Relaxed point defects in Hf3Sc4O12 (P-1)

Each is one defect in a periodic cell, named by the atoms that it adds and removes. Nearby atoms may have rearranged, and its site needn't be the most stable one. Unless it was free, the lattice is the bulk crystal's, which may come from another functional.

Hf in place of one O atom (Hf19O71Sc24, charge -2), loosely relaxed in r2SCAN:
114
Lattice="6.1869 7.2002 -5.9115 -8.2285 4.8422 5.935 3.1218 3.6637 11.8562" pbc="T T T"
Hf 6.167 7.198 -5.893
O 5.335 7.255 -4.018
O 3.318 5.577 -3.344
O 4.017 9.062 -2.44
Hf 5.953 8.208 -2.216
Sc 1.836 5.561 -1.789
O 2.145 3.643 -1.138
O 1.156 9.71 -1.02
Sc 2.873 8.523 -0.785
O 3.242 6.479 -0.546
O 0.268 1.988 -0.439
O -0.678 8.042 -0.34
O 5.525 7.983 -0.247
Hf 5.144 5.997 0.035
O 3.802 10.026 0.349
O 0.92 5.66 0.41
O -0.161 11.567 0.627
Sc 1.09 3.575 0.731
Sc 6.465 9.499 0.784
Sc 0.214 9.526 0.897
O 1.985 8.378 1.128
O 4.368 6.13 1.942
O -1.787 6.24 1.906
Sc 2.208 6.454 1.857
O 0.003 2.777 2.346
Hf -1.941 3.599 2.304
Hf -3.028 9.709 2.314
Hf 3.239 9.686 2.314
O -3.82 4.435 2.507
O 2.2 4.51 2.462
O -1.003 9.007 2.501
O 5.246 8.961 2.466
O 1.352 10.418 2.583
Hf 2.033 2.479 3.185
O 0.742 6.544 3.401
O -3.158 7.935 3.478
O 3.086 7.926 3.482
O -0.272 12.412 3.481
Hf -1.149 7.228 3.639
Hf 5.092 7.174 3.658
O -1.35 4.692 3.971
Sc 6.042 10.394 4.039
O -2.356 10.735 4.042
Sc -5.282 4.377 4.076
Sc -0.156 10.47 4.113
O 3.906 10.635 4.058
Sc 0.835 4.591 4.4
O 6.282 8.524 4.852
O 0.023 8.558 4.87
Sc 1.814 7.507 5.089
Sc -4.324 7.381 5.165
O -4.009 5.29 5.473
O 1.215 11.192 5.484
O 2.18 5.582 5.592
O -1.715 6.806 5.583
O 4.553 6.773 5.58
Hf 4.032 4.727 5.811
Hf -2.05 4.805 5.894
Hf 3.162 10.828 5.966
O -3.352 8.838 6.281
O -0.067 4.375 6.389
O 2.81 8.842 6.35
O -1.154 10.447 6.522
O 5.059 10.369 6.535
Sc 5.335 8.293 6.778
Sc -0.895 8.382 6.782
O 0.024 13.268 7.021
O -5.309 7.235 7.065
O 0.853 7.255 7.065
Sc -4.865 5.238 7.697
Sc 1.257 5.324 7.717
O 3.382 4.877 7.831
Sc 0.241 11.333 7.769
Sc 6.349 11.286 7.818
O -2.685 4.894 7.855
O 2.396 11.091 7.871
Hf 2.135 8.467 8.259
Hf -3.972 8.656 8.304
O 1.338 3.269 8.444
O 4.165 7.745 8.411
O -1.964 7.814 8.457
O 0.312 9.332 8.49
O -0.237 5.244 9.301
O -4.114 6.614 9.332
O 2.031 6.686 9.331
O -1.236 11.324 9.323
O 4.883 11.257 9.377
O 1.028 12.803 9.413
Hf -2.095 6.035 9.509
Hf 4.072 5.967 9.509
Hf 3.043 12.073 9.586
O 2.8 9.506 9.931
O -3.23 9.652 9.925
Sc -1.154 9.26 10.071
O -0.866 7.335 10.776
Sc 0.886 6.145 11.018
Sc -0.172 12.237 11.023
O 1.181 4.095 11.267
Sc -4.94 6.12 11.252
O 0.172 10.195 11.326
O -2.695 5.623 11.458
Hf 2.081 9.722 11.86
O 1.796 7.705 12.22
O 0.706 13.71 12.217
O -2.119 9.254 12.319
O -4.072 7.61 12.42
Sc -1.873 7.215 12.688
O -0.04 5.981 12.941
O -1.093 12.045 12.965
Sc -0.822 10.137 13.669
Hf -4.996 7.387 14.221
O -2.933 6.613 14.434
O -2.281 10.06 15.242
O -4.302 8.354 15.909

Hf in place of one O atom (Hf19O71Sc24, charge -4), loosely relaxed in r2SCAN:
114
Lattice="6.1869 7.2002 -5.9115 -8.2285 4.8422 5.935 3.1218 3.6637 11.8562" pbc="T T T"
O 5.365 7.267 -3.997
O 3.324 5.588 -3.345
O 4.02 9.075 -2.442
Hf 5.964 8.238 -2.193
Sc 1.829 5.573 -1.807
O 2.152 3.66 -1.133
O 1.147 9.738 -1.027
Sc 2.85 8.529 -0.81
O 3.254 6.497 -0.566
O 0.266 1.989 -0.413
O -0.664 8.05 -0.359
O 5.561 8.009 -0.228
Hf 5.155 6.024 0.052
O 3.741 10.031 0.323
O 0.922 5.685 0.393
Sc 1.092 3.592 0.724
O -0.181 11.559 0.666
Sc 6.584 9.542 0.823
Sc 0.212 9.527 0.902
O 1.971 8.37 1.114
O 4.354 6.145 1.95
O -1.795 6.239 1.889
Sc 2.2 6.461 1.863
Hf -1.936 3.619 2.292
Hf -3.026 9.708 2.324
Hf 3.248 9.676 2.303
O -0.001 2.819 2.364
O 2.196 4.508 2.395
O -3.816 4.447 2.507
O -1.006 8.993 2.492
O 5.232 8.96 2.477
O 1.345 10.404 2.586
Hf 2.043 2.482 3.159
O 0.729 6.53 3.392
O 3.066 7.916 3.473
O -3.151 7.95 3.484
O -0.257 12.421 3.524
Hf -1.163 7.2 3.643
Hf 5.081 7.163 3.677
O -1.364 4.727 3.964
Sc -5.295 4.401 4.052
Sc 6.006 10.387 4.103
Sc -0.162 10.47 4.12
O 3.861 10.593 4.064
O -2.35 10.734 4.054
Sc 0.848 4.554 4.442
O -0.008 8.547 4.865
O 6.269 8.501 4.872
Sc 1.796 7.53 5.087
Sc -4.31 7.389 5.184
O -4.04 5.291 5.487
O 1.218 11.173 5.481
O 2.163 5.641 5.551
O -1.766 6.814 5.587
O 4.529 6.753 5.584
Hf 3.922 4.631 5.776
Hf -2.072 4.796 5.89
Hf 3.157 10.822 5.975
Hf 9.293 10.858 5.956
O -3.378 8.869 6.294
O -0.138 4.39 6.404
O 2.805 8.834 6.369
O 5.059 10.345 6.52
O -1.149 10.442 6.533
Sc 5.319 8.254 6.772
Sc -0.888 8.375 6.796
O -5.325 7.214 7.047
O 0.048 13.225 7.022
O 0.842 7.236 7.063
Sc 1.337 5.175 7.628
Sc -4.86 5.233 7.702
Sc 0.263 11.342 7.795
Sc 6.377 11.285 7.775
O -2.678 4.873 7.86
O 3.507 4.873 7.854
O 2.412 11.129 7.871
Hf 2.113 8.396 8.261
Hf -3.975 8.671 8.348
O 4.17 7.736 8.419
O -1.965 7.816 8.461
O 0.322 9.323 8.495
O 1.313 3.217 8.632
O -4.104 6.587 9.306
O 2.046 6.633 9.326
O -1.238 11.331 9.318
O -0.246 5.217 9.36
O 4.867 11.272 9.356
O 1.026 12.815 9.406
Hf -2.076 6.031 9.5
Hf 4.079 5.959 9.527
Hf 3.028 12.146 9.561
O 2.786 9.456 9.923
O -3.211 9.677 9.931
Sc -1.165 9.274 10.099
O -0.847 7.343 10.766
Sc 0.883 6.13 11.003
Sc -0.167 12.26 10.997
Sc -4.948 6.12 11.231
O 0.184 10.224 11.308
O 1.155 4.095 11.365
O -2.649 5.588 11.436
Hf 2.086 9.733 11.835
O 1.796 7.716 12.207
O 0.7 13.711 12.225
O -3.945 7.549 12.331
O -2.088 9.259 12.287
Sc -1.864 7.228 12.668
O -0.029 5.994 12.946
O -1.091 12.048 12.972
Sc -0.837 10.136 13.648
Hf -5.029 7.493 14.111
O -2.938 6.668 14.424
O -2.252 10.083 15.252
O -4.292 8.384 15.918

Hf in place of one O atom (Hf19O71Sc24, charge +3, atomic moments summing to 0.8 μB), loosely relaxed in r2SCAN:
114
Lattice="6.1869 7.2002 -5.9115 -8.2285 4.8422 5.935 3.1218 3.6637 11.8562" pbc="T T T"
O 5.314 7.192 -4.042
O 3.312 5.603 -3.389
O 4.014 9.044 -2.455
Hf 5.813 8.102 -2.262
Sc 1.886 5.588 -1.847
O 2.124 3.675 -1.085
O 1.134 9.7 -1.042
Sc 2.834 8.536 -0.772
O 3.246 6.498 -0.558
O -0.691 8.026 -0.359
O 5.509 8.024 -0.27
Hf 5.153 6.027 0.03
Hf -1.025 6.069 0.04
O 3.722 10.053 0.422
O -0.123 11.602 0.505
Sc 0.938 3.549 0.623
O 0.914 5.588 0.593
Sc 0.146 9.533 0.837
Sc 6.426 9.466 0.912
O 1.915 8.325 1.16
O 4.364 6.042 1.948
Sc 2.19 6.454 1.944
O -1.756 6.22 1.968
O 0.083 2.631 2.332
Hf -2.002 3.608 2.32
Hf 3.178 9.608 2.346
Hf -3.029 9.738 2.276
O -3.819 4.434 2.531
O 5.214 8.918 2.482
O -0.984 9.072 2.527
O 1.342 10.531 2.5
O 2.341 4.399 2.787
Hf 2.003 2.408 3.108
O 0.746 6.452 3.479
O 3.076 7.854 3.473
O -3.137 7.97 3.479
O -0.322 12.522 3.477
Hf -1.108 7.312 3.619
Hf 5.115 7.159 3.676
O -1.306 4.53 4.015
O 3.86 10.677 3.997
O -2.345 10.792 4.033
Sc -5.339 4.373 4.091
Sc 6.003 10.396 4.105
Sc -0.138 10.455 4.101
Sc 0.754 4.61 4.475
O 6.303 8.498 4.837
O 0.134 8.583 4.847
Sc -4.337 7.418 5.071
Sc 1.893 7.434 5.154
O 1.216 11.233 5.416
O -3.996 5.332 5.47
O -1.627 6.8 5.529
O 2.211 5.414 5.594
O 4.516 6.826 5.601
Hf -2.03 4.817 5.907
Hf 3.147 10.809 5.933
Hf 9.269 10.845 5.903
O 2.831 8.844 6.342
O -3.351 8.855 6.252
O -0.072 4.324 6.405
O 5.078 10.387 6.411
O -1.146 10.427 6.494
Sc 5.36 8.328 6.773
Sc -0.806 8.364 6.756
O 0.917 7.226 7.044
O -0.01 13.247 6.991
O -5.288 7.245 7.101
Sc -4.767 5.192 7.451
Sc 6.313 11.297 7.742
O -2.716 5.102 7.819
Sc 1.273 5.318 7.761
Sc 0.221 11.31 7.787
O 3.397 4.932 7.874
O 2.381 11.029 7.851
Hf -3.855 8.708 8.21
Hf 2.167 8.511 8.276
O 4.195 7.776 8.417
O -1.985 7.86 8.428
O 1.314 3.251 8.453
O 0.31 9.302 8.486
O -0.255 5.257 9.32
O 2.03 6.723 9.344
O -1.245 11.276 9.331
O 4.886 11.269 9.327
O -4.182 6.852 9.396
O 1.013 12.766 9.374
Hf 4.076 6.009 9.493
Hf -2.073 6.062 9.53
Hf 3.034 12.047 9.552
O 2.851 9.506 9.981
O -3.269 9.608 9.976
Sc -1.127 9.258 10.071
O -0.897 7.342 10.778
Sc 0.889 6.164 11.009
Sc -0.137 12.214 11.029
O 1.173 4.115 11.28
Sc -4.928 6.089 11.267
O -2.768 5.648 11.446
O 3.374 5.641 11.383
O 0.177 10.158 11.374
Hf -4.048 9.69 11.894
O 0.79 13.689 12.206
O -4.212 7.679 12.342
O 1.861 7.678 12.271
O -2.115 9.273 12.412
Sc -1.874 7.206 12.702
O -0.066 6.01 12.929
O -1.066 12.061 12.963
Sc -0.773 10.163 13.71
Hf -5.022 7.356 14.212
O -2.971 6.614 14.386
O -2.269 10.089 15.278
O -4.334 8.329 15.879

Hf in place of one O atom (Hf19O71Sc24, charge +1, atomic moments summing to 0.9 μB), loosely relaxed in r2SCAN:
114
Lattice="6.1869 7.2002 -5.9115 -8.2285 4.8422 5.935 3.1218 3.6637 11.8562" pbc="T T T"
O 5.333 7.209 -4.047
O 3.32 5.595 -3.377
O 4.016 9.04 -2.463
Hf 5.893 8.142 -2.252
Sc 1.876 5.574 -1.834
O 2.123 3.669 -1.095
O 1.16 9.684 -1.05
Sc 2.877 8.516 -0.787
O 3.248 6.469 -0.557
O 0.27 1.978 -0.438
O -0.681 8.022 -0.356
O 5.507 8.016 -0.279
Hf 5.162 6.018 0.03
Hf -1.033 6.053 0.034
O 3.753 10.047 0.399
O -0.113 11.567 0.488
O 0.909 5.594 0.564
Sc 0.992 3.543 0.687
Sc 0.199 9.509 0.839
Sc 6.453 9.479 0.853
O 1.962 8.32 1.132
O 4.385 6.078 1.942
Sc 2.205 6.44 1.928
O -1.768 6.236 1.951
Hf -1.984 3.598 2.325
Hf 3.209 9.611 2.326
Hf -3.019 9.739 2.287
O 0.038 2.74 2.375
O -3.827 4.433 2.532
O 5.239 8.916 2.466
O -0.985 9.048 2.498
O 1.356 10.46 2.489
O 2.329 4.48 2.712
Hf 2.001 2.469 3.198
O -0.293 12.445 3.279
O 0.733 6.502 3.452
O 3.078 7.864 3.478
O -3.148 7.966 3.481
Hf -1.127 7.298 3.631
Hf 5.104 7.159 3.662
O -1.356 4.59 4.013
Sc -0.13 10.474 4.042
O 3.878 10.631 4.012
O -2.319 10.763 4.037
Sc -5.327 4.375 4.12
Sc 6.019 10.396 4.077
Sc 0.74 4.598 4.422
O 6.3 8.51 4.839
O 0.089 8.596 4.851
Sc -4.34 7.407 5.106
Sc 1.844 7.449 5.129
O 1.22 11.224 5.39
O -4.008 5.334 5.485
O 2.201 5.444 5.574
O -1.65 6.81 5.554
O 4.545 6.816 5.604
Hf -2.054 4.828 5.925
Hf 3.152 10.808 5.93
Hf 9.275 10.841 5.916
O -3.331 8.845 6.252
O 2.82 8.837 6.334
O -0.084 4.34 6.406
O -1.15 10.448 6.538
O 5.074 10.387 6.451
Sc 5.365 8.329 6.777
Sc -0.844 8.385 6.763
O 0.898 7.238 7.045
O 0.008 13.24 7.023
O -5.29 7.263 7.083
Sc -4.857 5.218 7.569
Sc 1.262 5.321 7.736
O -2.747 5.054 7.849
O 2.38 11.032 7.849
Sc 0.221 11.314 7.809
Sc 6.339 11.297 7.773
O 3.391 4.944 7.87
Hf -3.929 8.657 8.209
Hf 2.16 8.504 8.267
O 1.324 3.262 8.441
O 4.189 7.773 8.416
O -1.969 7.86 8.442
O 0.313 9.308 8.498
O -0.262 5.26 9.311
O 2.028 6.721 9.349
O -1.249 11.279 9.348
O 4.891 11.254 9.338
O -4.151 6.808 9.404
O 1.02 12.766 9.395
Hf 4.07 6.006 9.514
Hf -2.09 6.078 9.526
Hf 3.043 12.039 9.561
O 2.842 9.51 9.968
O -3.296 9.593 9.971
Sc -1.152 9.254 10.062
O -0.896 7.35 10.789
Sc 0.877 6.164 11.012
Sc -0.152 12.21 11.037
O 1.18 4.114 11.266
Sc -4.923 6.091 11.287
O 0.172 10.158 11.358
O -2.73 5.635 11.457
Hf -4.074 9.69 11.88
O 0.754 13.692 12.202
O 1.829 7.682 12.255
O -4.184 7.674 12.365
O -2.124 9.278 12.408
Sc -1.872 7.21 12.714
O -0.066 6.001 12.934
O -1.072 12.055 12.969
Sc -0.787 10.157 13.719
Hf -5.014 7.356 14.219
O -2.969 6.605 14.4
O -2.279 10.082 15.282
O -4.331 8.342 15.88

Hf in place of one O atom (Hf19O71Sc24, charge +5, atomic moments summing to 0.6 μB), loosely relaxed in r2SCAN:
114
Lattice="6.1869 7.2002 -5.9115 -8.2285 4.8422 5.935 3.1218 3.6637 11.8562" pbc="T T T"
O 5.308 7.198 -4.056
O 3.314 5.611 -3.38
O 4.023 9.053 -2.456
Hf 5.772 8.038 -2.298
Sc 1.883 5.6 -1.838
O 2.109 3.674 -1.051
O 1.112 9.715 -1.045
Sc 2.809 8.574 -0.768
O 3.249 6.544 -0.539
O 0.229 1.979 -0.431
O -0.713 8.027 -0.376
O 5.554 8.062 -0.299
Hf 5.156 6.043 0.029
Hf -1.031 6.081 0.036
O -1.226 4 0.467
O 3.715 10.072 0.464
O -0.143 11.598 0.488
Sc 0.9 3.597 0.591
O 0.915 5.615 0.572
Sc 0.095 9.524 0.831
Sc 6.374 9.446 1.023
O 1.883 8.348 1.163
O 4.398 6.084 1.95
Sc 2.213 6.488 1.891
O -1.764 6.215 1.963
Hf -2.04 3.632 2.338
Hf -3.039 9.71 2.271
Hf 3.144 9.605 2.378
O 0.166 2.672 2.542
O -3.834 4.44 2.527
O 5.189 8.93 2.533
O -0.988 9.071 2.546
O 1.32 10.57 2.517
O 2.382 4.356 2.692
O 0.764 6.419 3.452
O 3.071 7.844 3.464
O -3.13 7.961 3.478
Hf -1.095 7.297 3.613
Hf 5.121 7.155 3.712
O -0.375 12.65 3.766
O -1.281 4.56 3.998
O 3.839 10.722 3.992
O -2.365 10.795 4.018
Sc -5.349 4.376 4.056
Sc -0.151 10.432 4.152
Sc 5.979 10.392 4.151
Sc 0.797 4.586 4.339
O 0.171 8.563 4.84
O 6.304 8.482 4.854
Sc -4.324 7.418 5.043
Sc 1.941 7.396 5.161
O -3.944 5.296 5.399
O 1.219 11.216 5.445
O 2.224 5.345 5.508
O -1.619 6.812 5.529
O 4.461 6.845 5.62
Hf -1.965 4.819 5.904
Hf 3.147 10.786 5.95
Hf 9.252 10.829 5.87
O -0.013 4.243 6.326
O -3.427 8.887 6.257
O 2.828 8.837 6.357
O 5.082 10.373 6.389
O -1.143 10.4 6.457
Sc -0.763 8.34 6.756
Sc 5.353 8.315 6.793
O 0.941 7.181 7.035
O -0.034 13.253 6.958
O -5.332 7.116 7.069
Sc -4.694 5.102 7.297
Sc 6.29 11.298 7.724
O -2.686 5.179 7.789
Sc 1.267 5.289 7.762
Sc 0.218 11.298 7.779
O 3.376 4.947 7.864
O 2.381 11.044 7.853
Hf -3.775 8.813 8.242
Hf 2.178 8.485 8.288
O 4.203 7.76 8.438
O -1.984 7.864 8.427
O 1.295 3.234 8.482
O 0.318 9.288 8.471
Hf -6.126 7.196 8.885
O -0.251 5.247 9.318
O -1.231 11.281 9.321
O 4.88 11.278 9.324
O 2.027 6.708 9.359
O 1.003 12.782 9.361
Hf 4.063 5.992 9.512
Hf -2.057 6.052 9.535
O -4.203 6.934 9.472
Hf 3.027 12.063 9.542
O 2.844 9.483 9.986
O -3.233 9.677 9.989
Sc -1.099 9.257 10.07
O -0.895 7.332 10.775
Sc 0.899 6.155 11.02
Sc -0.13 12.213 11.022
O 1.154 4.115 11.301
Sc -4.905 6.034 11.288
O 0.168 10.152 11.385
O -2.804 5.649 11.455
Hf -4.041 9.701 11.917
O 0.8 13.68 12.214
O -4.275 7.688 12.311
O -2.121 9.257 12.418
Sc -1.877 7.201 12.692
O -0.076 6.02 12.935
O -1.073 12.058 12.964
Sc -0.775 10.166 13.698
Hf -5.038 7.363 14.202
O -2.989 6.634 14.371
O -2.27 10.105 15.282
O -4.347 8.374 15.857

Hf in place of one O atom (Hf19O71Sc24, charge -1, atomic moments summing to 0.6 μB), loosely relaxed in r2SCAN:
114
Lattice="6.1869 7.2002 -5.9115 -8.2285 4.8422 5.935 3.1218 3.6637 11.8562" pbc="T T T"
O 5.332 7.242 -4.022
O 3.315 5.582 -3.344
O 4.014 9.052 -2.443
Hf 5.932 8.188 -2.231
Sc 1.843 5.565 -1.786
O 2.142 3.649 -1.126
O 1.148 9.711 -1.027
Sc 2.862 8.527 -0.782
O 3.244 6.484 -0.536
O 0.277 1.987 -0.428
O -0.678 8.035 -0.342
O 5.538 7.997 -0.26
Hf 5.155 6.009 0.034
O 0.92 5.64 0.448
O 3.791 10.028 0.357
O -0.154 11.578 0.613
Sc 1.081 3.563 0.735
Sc 6.462 9.495 0.817
Sc 0.206 9.529 0.887
O 1.976 8.37 1.131
O 4.385 6.114 1.944
O -1.784 6.246 1.917
Sc 2.215 6.452 1.867
Hf -1.961 3.593 2.306
Hf -3.029 9.721 2.306
Hf 3.228 9.68 2.316
O 0.007 2.772 2.371
O -3.825 4.435 2.509
O 2.237 4.506 2.533
O -1.003 9.026 2.505
O 5.245 8.951 2.464
O 1.349 10.431 2.567
Hf 2.033 2.478 3.18
O 0.738 6.54 3.403
O -3.157 7.946 3.476
O 3.087 7.913 3.48
O -0.274 12.43 3.461
Hf -1.145 7.254 3.634
Hf 5.095 7.179 3.656
O -1.359 4.664 3.979
O -2.35 10.752 4.038
Sc -5.29 4.382 4.081
Sc 6.039 10.398 4.05
Sc -0.152 10.471 4.101
O 3.905 10.631 4.051
Sc 0.781 4.6 4.383
O 6.285 8.522 4.847
O 0.045 8.566 4.865
Sc -4.326 7.388 5.143
Sc 1.823 7.487 5.094
O -4.011 5.303 5.477
O 1.219 11.187 5.463
O 2.184 5.53 5.565
O -1.698 6.806 5.573
O 4.56 6.777 5.587
Hf -2.057 4.811 5.903
Hf 4.075 4.769 5.855
Hf 9.288 10.857 5.95
Hf 3.164 10.817 5.96
O -3.333 8.844 6.259
O 2.821 8.834 6.347
O -0.072 4.359 6.384
O -1.148 10.448 6.52
O 5.067 10.372 6.518
Sc 5.341 8.304 6.784
Sc -0.874 8.382 6.773
O 0.022 13.258 7.019
O 0.873 7.245 7.054
O -5.287 7.255 7.069
Sc -4.86 5.244 7.683
Sc 1.256 5.322 7.72
O 3.386 4.896 7.841
Sc 0.237 11.325 7.78
Sc 6.339 11.287 7.816
O -2.697 4.912 7.859
O 2.393 11.077 7.867
Hf -3.953 8.651 8.246
Hf 2.144 8.471 8.262
O 1.335 3.266 8.435
O 4.171 7.75 8.416
O -1.962 7.821 8.44
O 0.313 9.322 8.489
O -0.242 5.249 9.298
O -4.114 6.662 9.343
O 2.03 6.691 9.337
O -1.246 11.305 9.33
O 4.881 11.257 9.375
O 1.022 12.795 9.407
Hf -2.095 6.044 9.512
Hf 4.073 5.978 9.518
Hf 3.038 12.068 9.582
O 2.809 9.504 9.942
O -3.264 9.606 9.935
Sc -1.159 9.256 10.065
O -0.879 7.338 10.778
Sc 0.881 6.151 11.017
Sc -0.17 12.229 11.027
O 1.184 4.104 11.263
Sc -4.934 6.088 11.256
O 0.167 10.182 11.335
O -2.705 5.622 11.457
Hf 2.081 9.718 11.869
O 1.798 7.698 12.234
O 0.718 13.705 12.212
O -2.128 9.264 12.345
O -4.112 7.623 12.39
Sc -1.879 7.212 12.69
O -0.054 5.982 12.94
O -1.089 12.051 12.966
Sc -0.81 10.146 13.681
Hf -4.999 7.378 14.216
O -2.948 6.616 14.421
O -2.279 10.068 15.252
O -4.308 8.354 15.902

Hf in place of one O atom (Hf19O71Sc24, charge -3, atomic moments summing to 0.7 μB), loosely relaxed in r2SCAN:
114
Lattice="6.1869 7.2002 -5.9115 -8.2285 4.8422 5.935 3.1218 3.6637 11.8562" pbc="T T T"
Hf 6.17 7.197 -5.895
O 5.355 7.256 -4.002
O 3.319 5.582 -3.348
O 4.021 9.066 -2.444
Hf 5.962 8.227 -2.202
Sc 1.833 5.567 -1.803
O 2.147 3.65 -1.135
O 1.153 9.732 -1.025
Sc 2.86 8.525 -0.801
O 3.251 6.488 -0.565
O 0.27 1.988 -0.421
O -0.665 8.045 -0.355
O 5.545 8.001 -0.234
Hf 5.152 6.015 0.044
O 3.76 10.032 0.333
O 0.923 5.673 0.403
Sc 1.093 3.586 0.729
O -0.174 11.567 0.656
Sc 6.537 9.524 0.806
Sc 0.213 9.528 0.898
O 1.975 8.371 1.119
O 4.358 6.137 1.943
O -1.789 6.247 1.894
Sc 2.201 6.458 1.866
Hf -1.94 3.607 2.298
Hf -3.026 9.713 2.318
Hf 3.243 9.677 2.307
O 0.003 2.799 2.354
O 2.197 4.51 2.437
O -3.816 4.445 2.501
O -1.003 9.003 2.497
O 5.236 8.958 2.47
O 1.348 10.412 2.582
Hf 2.035 2.483 3.181
O 0.732 6.537 3.4
O -3.155 7.948 3.481
O 3.073 7.916 3.476
O -0.257 12.42 3.517
Hf -1.159 7.217 3.64
Hf 5.086 7.168 3.665
O -1.362 4.71 3.966
O -2.348 10.737 4.05
Sc -5.286 4.395 4.056
Sc 6.016 10.389 4.088
Sc -0.157 10.469 4.113
O 3.875 10.605 4.062
Sc 0.833 4.575 4.421
O 6.273 8.507 4.864
O 0.007 8.552 4.869
Sc 1.804 7.518 5.09
Sc -4.316 7.389 5.172
O -4.031 5.296 5.482
O 1.217 11.174 5.486
O 2.17 5.612 5.569
O -1.746 6.812 5.582
O 4.537 6.758 5.579
Hf 3.974 4.674 5.782
Hf -2.068 4.802 5.892
Hf 3.159 10.821 5.973
O -3.364 8.857 6.284
O -0.115 4.383 6.396
O 2.805 8.835 6.367
O 5.06 10.35 6.521
O -1.153 10.445 6.535
Sc 5.325 8.266 6.775
Sc -0.889 8.378 6.789
O 0.046 13.246 7.023
O -5.314 7.234 7.064
O 0.843 7.235 7.067
Sc -4.864 5.24 7.703
Sc 1.297 5.23 7.668
O 3.451 4.859 7.841
Sc 0.255 11.337 7.785
Sc 6.367 11.283 7.785
O -2.684 4.889 7.859
O 2.407 11.125 7.871
Hf 2.121 8.412 8.264
Hf -3.97 8.669 8.315
O 4.168 7.729 8.413
O -1.964 7.82 8.457
O 0.323 9.327 8.493
O 1.319 3.233 8.575
O -0.245 5.227 9.337
O -4.11 6.611 9.323
O 2.041 6.641 9.327
O -1.235 11.328 9.321
O 4.872 11.266 9.362
O 1.028 12.821 9.41
Hf -2.083 6.038 9.502
Hf 4.077 5.953 9.52
Hf 3.038 12.123 9.57
O 2.793 9.465 9.926
O -3.22 9.667 9.922
Sc -1.16 9.271 10.087
O -0.856 7.342 10.769
Sc 0.881 6.136 11.01
Sc -0.169 12.253 11.007
Sc -4.937 6.107 11.238
O 1.161 4.097 11.339
O 0.18 10.213 11.317
O -2.669 5.6 11.442
Hf 2.086 9.728 11.844
O 1.795 7.71 12.214
O 0.707 13.711 12.219
O -2.104 9.26 12.292
O -3.995 7.573 12.367
Sc -1.872 7.224 12.673
O -0.038 5.989 12.944
O -1.089 12.049 12.966
Sc -0.827 10.139 13.649
Hf -5.014 7.447 14.16
O -2.937 6.654 14.429
O -2.263 10.075 15.241
O -4.296 8.376 15.915
